Relaxed surfaces of MgSn3Ag2Se4S4 (C2/m)

Miller indices refer to the conventional cell with roughly a = 13.5 Å, b = 7.8 Å, c = 7.7 Å, beta = 125.0°. A slab's termination, or an adsorbate's site, needn't be the most stable one. Unless it was free, the lattice is the bulk crystal's, which may come from another functional.

A (100) slab (4 Ag, 2 Mg, 8 S, 8 Se and 6 Sn atoms), relaxed in r2SCAN with the first 13 atoms held:
28
Lattice="7.6736 0 0 0 7.8159 0 0 0 23.6733" pbc="T T F"
Se 3.801 3.908 10.821
Se 0.136 0 10.927
Se 3.91 0 10.875
Sn 1.969 1.954 10.874
Se 0.027 3.908 10.873
Sn 1.969 5.862 10.874
Ag 5.533 3.908 12.746
S 1.995 1.736 13.459
S 1.995 6.08 13.459
Mg 0.067 0 13.647
Sn 3.904 0 13.647
S 5.813 1.736 13.835
S 5.813 6.08 13.835
S 5.854 2.194 7.678
S 5.854 5.622 7.678
Ag 1.425 0 7.768
S 1.908 2.272 8.22
Mg 4.071 3.908 8.175
S 1.908 5.544 8.22
Sn 7.485 3.908 8.269
Ag 6.199 0 8.807
Ag 2.211 3.908 14.807
Se 3.8 0 16.342
Sn 5.795 1.997 16.289
Sn 5.795 5.819 16.289
Se 7.642 3.908 16.527
Se 7.468 0 16.799
Se 4.011 3.908 16.818

A (310) slab (16 Ag, 8 Mg, 32 S, 32 Se and 24 Sn atoms), relaxed in r2SCAN:
112
Lattice="13.5156 0 0 -4.3186 14.7271 0 0 0 27.7687" pbc="T T F"
Sn 8.186 12.3 7.069
S 6.153 3.763 7.627
S 4.081 11.102 7.72
Se 11.091 7.208 7.835
Se -2.979 11.165 7.762
Se -4.236 14.653 7.852
Se 0.904 4.514 8.116
S 6.863 0.089 8.27
S 4.707 7.412 8.264
Ag 4.181 2.846 8.53
Ag 1.983 10.552 8.713
Mg 6.839 5.841 8.915
Mg 4.585 13.265 8.96
Sn 7.675 2.426 9.053
Sn -0.503 6.449 9.075
Sn 5.579 9.686 9.084
Sn -2.394 13.286 9.073
S 9.002 4.478 9.159
S 6.855 11.937 9.319
Ag 10.153 9.12 9.473
Se 3.312 0.771 9.679
S 9.85 0.841 9.725
S 7.722 8.297 9.694
Se 0.09 11.998 9.72
Ag 12.291 1.059 9.768
Se 2.462 4.461 9.847
Se 1.227 8.283 9.764
Sn 3.494 7.006 10.452
Sn 1.297 14.315 10.451
Ag 10.317 4.615 11.173
Se 5.686 5.686 11.326
Ag 8.195 12.093 11.336
S -0.907 5.705 11.418
Se 3.498 13.042 11.352
Se 6.68 1.928 11.477
Se 4.568 9.318 11.493
S -3.028 13.039 11.45
S 0.088 1.989 11.644
S -2.04 9.367 11.613
Sn 9.04 0.576 12.131
Sn 6.916 7.932 12.146
Mg 2.237 0.64 12.226
Sn 1.098 4.284 12.313
Mg 0.102 7.998 12.274
Sn -0.963 11.626 12.255
S 2.219 6.566 12.734
S 0.034 13.945 12.742
Se 9.14 6.564 12.998
Se 6.931 13.939 13.034
Se 10.155 2.829 13.056
Se 8.008 10.179 13.074
S 3.102 2.893 13.172
Ag 5.344 3.881 13.152
S 0.975 10.234 13.192
Ag 3.16 11.3 13.207
Sn 12.369 1.571 13.897
Sn 10.262 8.958 13.871
S 8.141 0.296 14.577
Ag 3.771 6.648 14.617
S 6.014 7.637 14.597
Ag 1.637 13.957 14.562
Se 1.107 0.351 14.695
Se -1.04 7.7 14.713
Se -2.134 11.318 14.735
Se -0.025 3.965 14.771
S 6.896 3.964 15.035
S 4.763 11.311 15.027
Mg 9.014 2.531 15.495
Sn 8.017 6.246 15.456
Mg 6.878 9.89 15.543
Sn 5.76 13.631 15.514
Sn 2.199 2.598 15.622
Sn 0.075 9.954 15.637
S 9.027 8.541 16.124
S 11.155 1.163 16.156
Se 4.547 1.211 16.276
Se 2.436 8.602 16.292
S 7.825 12.218 16.318
Se 3.429 4.844 16.443
S 10.022 4.824 16.351
Se 1.298 12.215 16.417
Ag -3.398 13.163 16.432
Ag -1.202 5.914 16.595
Sn 5.622 3.524 17.317
Sn 3.5 10.941 17.318
Se 6.653 6.068 17.922
Se 7.889 2.246 18.005
Ag 10.34 9.471 18.001
S -0.734 9.688 18.044
Se 4.707 13.259 18.049
S 1.393 2.233 18.075
Se 5.804 9.758 18.089
Ag 12.478 1.41 18.296
S -2.058 13.319 18.449
S 0.113 6.052 18.61
Sn 3.536 0.844 18.685
Sn 9.619 4.08 18.694
Sn 1.44 8.104 18.716
Sn 7.191 11.971 18.695
Mg 0.212 11.991 18.809
Mg 2.276 4.688 18.854
Ag 2.814 14.705 19.055
Ag 4.934 7.684 19.239
S 4.408 3.117 19.505
S 2.252 10.441 19.499
Se 8.211 6.016 19.653
Se 11.539 3.321 19.934
Se 9.033 10.603 19.916
Se 7.776 14.092 20.006
S 0.716 14.154 20.049
S 2.963 6.767 20.141
Sn -3.389 12.956 20.7

A (100) slab (8 Ag, 4 Mg, 16 S, 16 Se and 12 Sn atoms), relaxed in r2SCAN with the first 28 atoms held:
56
Lattice="7.8159 0 0 0 15.3472 0 0 0 25.4918" pbc="T T F"
Se 3.908 3.872 10.821
Se 3.908 11.546 10.821
Se 0 3.763 10.875
Sn 1.954 5.705 10.874
Sn 5.862 5.705 10.874
Se 0 7.537 10.927
Se 3.908 7.646 10.873
Se 0 11.437 10.875
Sn 1.954 13.378 10.874
Sn 5.862 13.378 10.874
Se 0 15.211 10.927
Se 3.908 15.32 10.873
Ag 3.908 2.141 12.746
Ag 3.908 9.815 12.746
S 1.736 5.679 13.459
S 6.08 5.679 13.459
S 1.736 13.353 13.459
S 6.08 13.353 13.459
Sn 0 3.77 13.647
Mg 0 7.606 13.647
Sn 0 11.443 13.647
Mg 0 15.28 13.647
S 1.736 1.86 13.835
S 6.08 1.86 13.835
S 1.736 9.534 13.835
S 6.08 9.534 13.835
Ag 3.908 5.398 14.548
Ag 3.908 13.072 14.548
S 2.204 1.855 7.706
S 5.612 1.855 7.706
S 2.232 9.403 7.717
S 5.584 9.403 7.717
Ag 0 13.866 7.781
Mg 3.908 3.763 8.18
Mg 3.908 11.185 8.177
S 2.276 13.43 8.246
S 5.54 13.43 8.246
Sn 3.908 0.229 8.259
S 2.152 5.735 8.299
S 5.664 5.735 8.299
Sn 3.908 7.652 8.263
Ag 0 8.944 8.615
Ag 0 1.481 8.762
Sn 2.043 2.076 16.296
Sn 5.773 2.076 16.296
Se 0 4.027 16.29
Sn 2.081 9.475 16.269
Sn 5.735 9.475 16.269
Se 0 11.486 16.347
Se 3.908 7.623 16.54
Se 3.908 0.186 16.559
Se 3.908 11.336 16.735
Se 3.908 3.869 16.776
Ag 0 13.876 16.786
Se 0 7.955 16.873
Se 0 0.818 17.572

A (11-1) slab (4 Ag, 2 Mg, 8 S, 8 Se and 6 Sn atoms), relaxed in r2SCAN with the first 13 atoms held:
28
Lattice="7.7777 0 0 0.0983 7.8102 0 0 0 23.9249" pbc="T T F"
S 5.974 2.135 9.923
Se 5.998 5.722 10.022
Se 2.053 1.978 10.144
Sn 0.137 3.85 10.083
Mg 4.025 3.85 10.083
S 2.077 5.565 10.243
Ag 6.426 0.13 11.249
S 3.821 3.805 12.676
Sn 2.1 1.87 12.821
Se 0.17 3.835 12.838
Sn 2.149 5.775 12.821
Se 4.129 7.715 12.805
S 0.478 7.744 12.967
S 7.659 7.742 6.998
Se 4.149 7.803 7.104
Se 0.115 3.858 7.31
S 4.321 3.884 7.253
Sn 5.915 1.871 7.479
Sn 5.945 5.875 7.459
Ag 1.645 7.569 8.752
Ag 5.784 3.447 14.346
S 2.088 5.995 15.375
Mg 7.723 7.386 15.39
Sn 4.268 7.758 15.415
Se 2.253 1.776 15.6
S 6.076 1.438 15.841
Ag 3.542 3.987 15.911
Se 5.681 5.706 16.096

A (001) slab (8 Ag, 4 Mg, 16 S, 16 Se and 12 Sn atoms), relaxed in r2SCAN:
56
Lattice="7.8108 0 0 0.0102 13.5346 0 0 0 26.9854" pbc="T T F"
Mg 0.027 13.502 7.825
Se 7.762 4.508 8.695
Se 2.054 7.882 8.692
Se 5.856 1.103 8.799
S 3.877 4.822 8.841
Se 3.862 11.344 8.759
S 1.785 1.032 8.949
S 5.624 7.833 8.855
S 7.788 11.435 8.949
Ag 3.712 2.483 9.21
Ag 7.685 8.99 9.255
Sn 1.923 5.721 10.22
Sn 5.789 5.725 10.245
Sn 3.865 8.987 10.263
Sn 7.744 2.391 10.372
Sn 1.959 12.372 10.43
Sn 5.767 12.388 10.404
S 7.765 6.539 11.746
S 5.997 3.573 11.795
S 2.142 10.266 11.831
Se 7.729 0.061 11.905
Se 1.807 3.521 11.865
Se 3.826 6.806 11.914
Se 5.689 10.207 11.895
S 3.865 13.327 11.868
Ag 4.01 2.215 12.288
Ag 0.119 8.929 12.307
Mg 7.706 4.622 13.448
Mg 3.819 11.286 13.537
Ag 7.506 0.158 14.697
Ag 3.595 6.979 14.678
Se 3.786 2.312 15.08
S 7.661 2.58 15.118
Se 5.836 5.7 15.091
Se 7.7 9.101 15.071
Se 1.908 12.387 15.12
S 1.573 5.642 15.155
S 3.76 9.368 15.239
S 5.528 12.334 15.19
Sn 1.756 3.536 16.555
Sn 5.759 3.519 16.582
Sn 3.782 13.517 16.613
Sn 7.661 6.92 16.722
Sn 5.736 10.182 16.741
Sn 1.792 10.186 16.765
Ag 3.841 6.917 17.731
Ag 7.813 13.424 17.776
S 1.92 1.341 18.036
S 3.738 4.472 18.036
S 5.902 8.074 18.13
S 7.649 11.085 18.145
Se 5.66 1.27 18.186
Se 7.663 4.564 18.226
Se 1.66 8.026 18.293
Se 3.763 11.399 18.29
Mg 3.687 2.406 19.16

A (100) slab (8 Ag, 4 Mg, 16 S, 16 Se and 12 Sn atoms), relaxed in r2SCAN:
56
Lattice="7.8159 0 0 0 15.3472 0 0 0 25.5986" pbc="T T F"
Se 0 0.152 7.027
Se 3.908 3.645 7.124
Se 0 3.748 7.214
Se 3.908 15.31 7.391
Sn 1.923 1.923 7.609
Sn 5.893 1.923 7.609
Ag 0 5.384 9.239
Ag 0 14.189 9.269
S 2.211 9.538 9.614
S 5.604 9.538 9.614
Mg 3.908 3.951 9.983
S 2.208 1.902 10.053
S 5.608 1.902 10.053
Mg 3.908 11.297 10.149
Sn 3.908 15.219 10.097
S 2.212 5.855 10.191
S 5.604 5.855 10.191
S 2.153 13.366 10.201
S 5.663 13.366 10.201
Sn 3.908 7.95 10.309
Ag 0 9.137 10.6
Ag 0 1.625 11.084
Se 0 11.364 12.644
Se 3.908 3.955 12.719
Se 0 3.841 12.766
Sn 1.956 5.79 12.771
Sn 5.86 5.79 12.771
Se 0 7.61 12.778
Se 3.908 11.473 12.82
Sn 1.952 13.293 12.828
Sn 5.864 13.293 12.828
Se 3.908 15.243 12.832
Se 0 15.128 12.879
Se 3.908 7.719 12.955
Ag 3.908 2.111 14.514
Ag 3.908 9.946 14.998
Sn 0 11.134 15.29
S 1.755 5.717 15.398
S 6.061 5.717 15.398
Mg 0 7.786 15.449
S 1.696 13.229 15.408
S 6.12 13.229 15.408
S 1.7 1.834 15.546
S 6.116 1.834 15.546
Sn 0 3.864 15.501
Mg 0 15.132 15.616
S 1.697 9.545 15.984
S 6.119 9.545 15.984
Ag 3.908 4.894 16.33
Ag 3.908 13.699 16.36
Sn 1.985 1.813 17.989
Sn 5.83 1.813 17.989
Se 0 3.774 18.207
Se 3.908 15.335 18.385
Se 0 0.091 18.474
Se 3.908 3.584 18.571
